Relaxed crystal structures

NiAl2O4 (Imma), relaxed in r2SCAN+U:
{"group": "Imma", "cell": {"a": 5.735, "b": 5.626, "c": 8.065}, "sites": [["Ni", "4a", 0, 0, 0], ["Al", "4d", 0.25, 0.25, 0.75], ["Al", "4e", 0, 0.25, 0.3828], ["O", "8h", 0, 0.9847, 0.254], ["O", "8i", 0.2529, 0.25, 0.9838]]}

ZnNi2O4 (I41/amd), relaxed in r2SCAN+U:
{"group": "I4_1/amd", "origin": 2, "cell": {"a": 5.602, "c": 8.802}, "sites": [["Zn", "4a", 0, 0.75, 0.125], ["Ni", "8d", 0, 0, 0.5], ["O", "16h", 0, 0.4759, 0.2618]]}

Zn2NiAl3O8 (R3m), relaxed in r2SCAN+U:
{"group": "R3m", "cell": {"a": 5.713, "c": 14.374}, "sites": [["Zn", "3a", 0, 0, 0], ["Ni", "3a", 0, 0, 0.2534], ["Zn", "3a", 0, 0, 0.6248], ["Al", "9b", 0.1682, 0.8318, 0.4589], ["O", "3a", 0, 0, 0.39], ["O", "3a", 0, 0, 0.8627], ["O", "9b", 0.1523, 0.8477, 0.7189], ["O", "9b", 0.1772, 0.8228, 0.1969]]}

Zn2Ni3AlO8 (P-1), relaxed in r2SCAN+U:
{"group": "P-1", "cell": {"a": 5.678, "b": 5.744, "c": 5.775, "alpha": 119.54, "beta": 118.62, "gamma": 90.69}, "sites": [["Zn", "2i", 0.377, 0.6262, 0.7455], ["Ni", "1a", 0, 0, 0], ["Ni", "1c", 0, 0.5, 0], ["Ni", "1f", 0.5, 0, 0.5], ["Al", "1b", 0, 0, 0.5], ["O", "2i", 0.2157, 0.204, 0.9535], ["O", "2i", 0.2215, 0.7561, 0.0092], ["O", "2i", 0.2225, 0.7518, 0.4566], ["O", "2i", 0.2544, 0.2157, 0.5003]]}

Ni7O8 (Cmmm), relaxed in r2SCAN+U:
{"group": "Cmmm", "cell": {"a": 11.873, "b": 8.261, "c": 2.921}, "sites": [["Ni", "2b", 0.5, 0, 0], ["Ni", "4g", 0.2552, 0, 0], ["Ni", "8q", 0.1203, 0.2362, 0.5], ["O", "4h", 0.1498, 0, 0.5], ["O", "4h", 0.3773, 0, 0.5], ["O", "4i", 0, 0.2653, 0], ["O", "4e", 0.25, 0.25, 0]]}

ZnNi6O8 (Cmmm), relaxed in r2SCAN+U:
{"group": "Cmmm", "cell": {"a": 11.901, "b": 8.399, "c": 2.88}, "sites": [["Zn", "2b", 0.5, 0, 0], ["Ni", "4g", 0.2521, 0, 0], ["Ni", "8q", 0.1226, 0.2385, 0.5], ["O", "4h", 0.1478, 0, 0.5], ["O", "4h", 0.3622, 0, 0.5], ["O", "4i", 0, 0.2689, 0], ["O", "4e", 0.25, 0.25, 0]]}

Ni8O9 (Cm), relaxed in r2SCAN+U:
{"group": "Cm", "cell": {"a": 5.094, "b": 8.791, "c": 7.149, "beta": 89.9}, "sites": [["Ni", "4b", 0.5, 0.1675, 0], ["Ni", "2a", 0.6744, 0, 0.3292], ["Ni", "4b", 0.1629, 0.1634, 0.3275], ["Ni", "2a", 0.3237, 0, 0.6714], ["Ni", "4b", 0.8349, 0.1635, 0.6736], ["O", "2a", 0.3596, 0, 0.1741], ["O", "4b", 0.8226, 0.1768, 0.1746], ["O", "2a", 0.6319, 0, 0.8238], ["O", "4b", 0.1777, 0.1737, 0.8274], ["O", "2a", 0.0063, 0, 0.5024], ["O", "4b", -0.005, 0.3372, 0.5009]]}

Zn2Ni7O10 (C2/m), relaxed in r2SCAN+U:
{"group": "C2/m", "cell": {"a": 9.87, "b": 2.904, "c": 12.951, "beta": 102.69}, "sites": [["Ni", "4i", 0.3073, 0, 0.0977], ["Zn", "4i", 0.0974, 0.5, 0.1887], ["Ni", "4i", 0.8966, 0, 0.3014], ["Ni", "4i", 0.1969, 0, 0.3989], ["Ni", "2d", 0.5, 0, 0.5], ["O", "4i", 0.1805, 0.5, 0.0585], ["O", "4i", 0.4374, 0.5, 0.1529], ["O", "4i", 0.245, 0, 0.2507], ["O", "4i", 0.0464, 0.5, 0.3491], ["O", "4i", 0.3488, 0.5, 0.4505]]}

Ni9O10 (C2/m), relaxed in r2SCAN+U:
{"group": "C2/m", "cell": {"a": 25.27, "b": 2.95, "c": 5.071, "beta": 107.96}, "sites": [["Ni", "2d", 0, 0.5, 0.5], ["Ni", "4i", 0.1004, 0, 0.5117], ["Ni", "4i", 0.0936, 0.5, 0.0054], ["Ni", "4i", 0.1994, 0, 0.0072], ["Ni", "4i", 0.1994, 0.5, 0.5044], ["O", "4i", 0.058, 0.5, 0.3036], ["O", "4i", 0.053, 0, 0.7392], ["O", "4i", 0.15, 0.5, 0.7641], ["O", "4i", 0.1482, 0, 0.267], ["O", "4i", 0.2498, 0.5, 0.2497]]}

ZnNi3Al2O8 (Cm), relaxed in r2SCAN+U:
{"group": "Im", "cell": {"a": 5.685, "b": 5.677, "c": 8.33, "beta": 89.59}, "sites": [["Ni", "4b", 0, 0.25, 0], ["Ni", "2a", 0.2497, 0, 0.7523], ["Al", "2a", 0.7526, 0, 0.7526], ["Al", "2a", 0.0031, 0, 0.3786], ["Zn", "2a", 0.0015, 0.5, 0.6249], ["O", "2a", 0.2246, 0, 0.9916], ["O", "2a", 0.7668, 0, 0.9812], ["O", "2a", 0.2513, 0.5, 0.0155], ["O", "2a", 0.7614, 0.5, 0.0041], ["O", "4b", 0.0105, 0.2622, 0.2539], ["O", "4b", 0.995, 0.2242, 0.7583]]}

Ni9O10 (P-1), relaxed in r2SCAN+U:
{"group": "P-1", "cell": {"a": 5.082, "b": 5.083, "c": 8.326, "alpha": 114.48, "beta": 66.02, "gamma": 99.41}, "sites": [["Ni", "2i", 0.4072, 0.8097, 0.0977], ["Ni", "2i", 0.8054, 0.5871, 0.1921], ["Ni", "2i", 0.193, 0.3984, 0.2967], ["Ni", "2i", 0.6041, 0.1955, 0.3935], ["Ni", "1b", 0, 0, 0.5], ["O", "2i", 0.2197, 0.4318, 0.0497], ["O", "2i", 0.5732, 0.2035, 0.158], ["O", "2i", 0.0011, -0.0051, 0.2739], ["O", "2i", 0.3885, 0.8052, 0.3558], ["O", "2i", 0.801, 0.6013, 0.4482]]}

ZnNi4O5 (R3m), relaxed in r2SCAN+U:
{"group": "R3m", "cell": {"a": 2.995, "c": 74.536}, "sites": [["Zn", "3a", 0, 0, 0.6809], ["Zn", "3a", 0, 0, 0.0523], ["Ni", "3a", 0, 0, 0.757], ["Ni", "3a", 0, 0, 0.1226], ["Ni", "3a", 0, 0, 0.488], ["Ni", "3a", 0, 0, 0.8534], ["Ni", "3a", 0, 0, 0.2188], ["Ni", "3a", 0, 0, 0.5842], ["Ni", "3a", 0, 0, 0.9496], ["Ni", "3a", 0, 0, 0.3151], ["O", "3a", 0, 0, -0.001], ["O", "3a", 0, 0, 0.7055], ["O", "3a", 0, 0, 0.0768], ["O", "3a", 0, 0, 0.4408], ["O", "3a", 0, 0, 0.8062], ["O", "3a", 0, 0, 0.1716], ["O", "3a", 0, 0, 0.537], ["O", "3a", 0, 0, 0.9024], ["O", "3a", 0, 0, 0.2679], ["O", "3a", 0, 0, 0.6333]]}
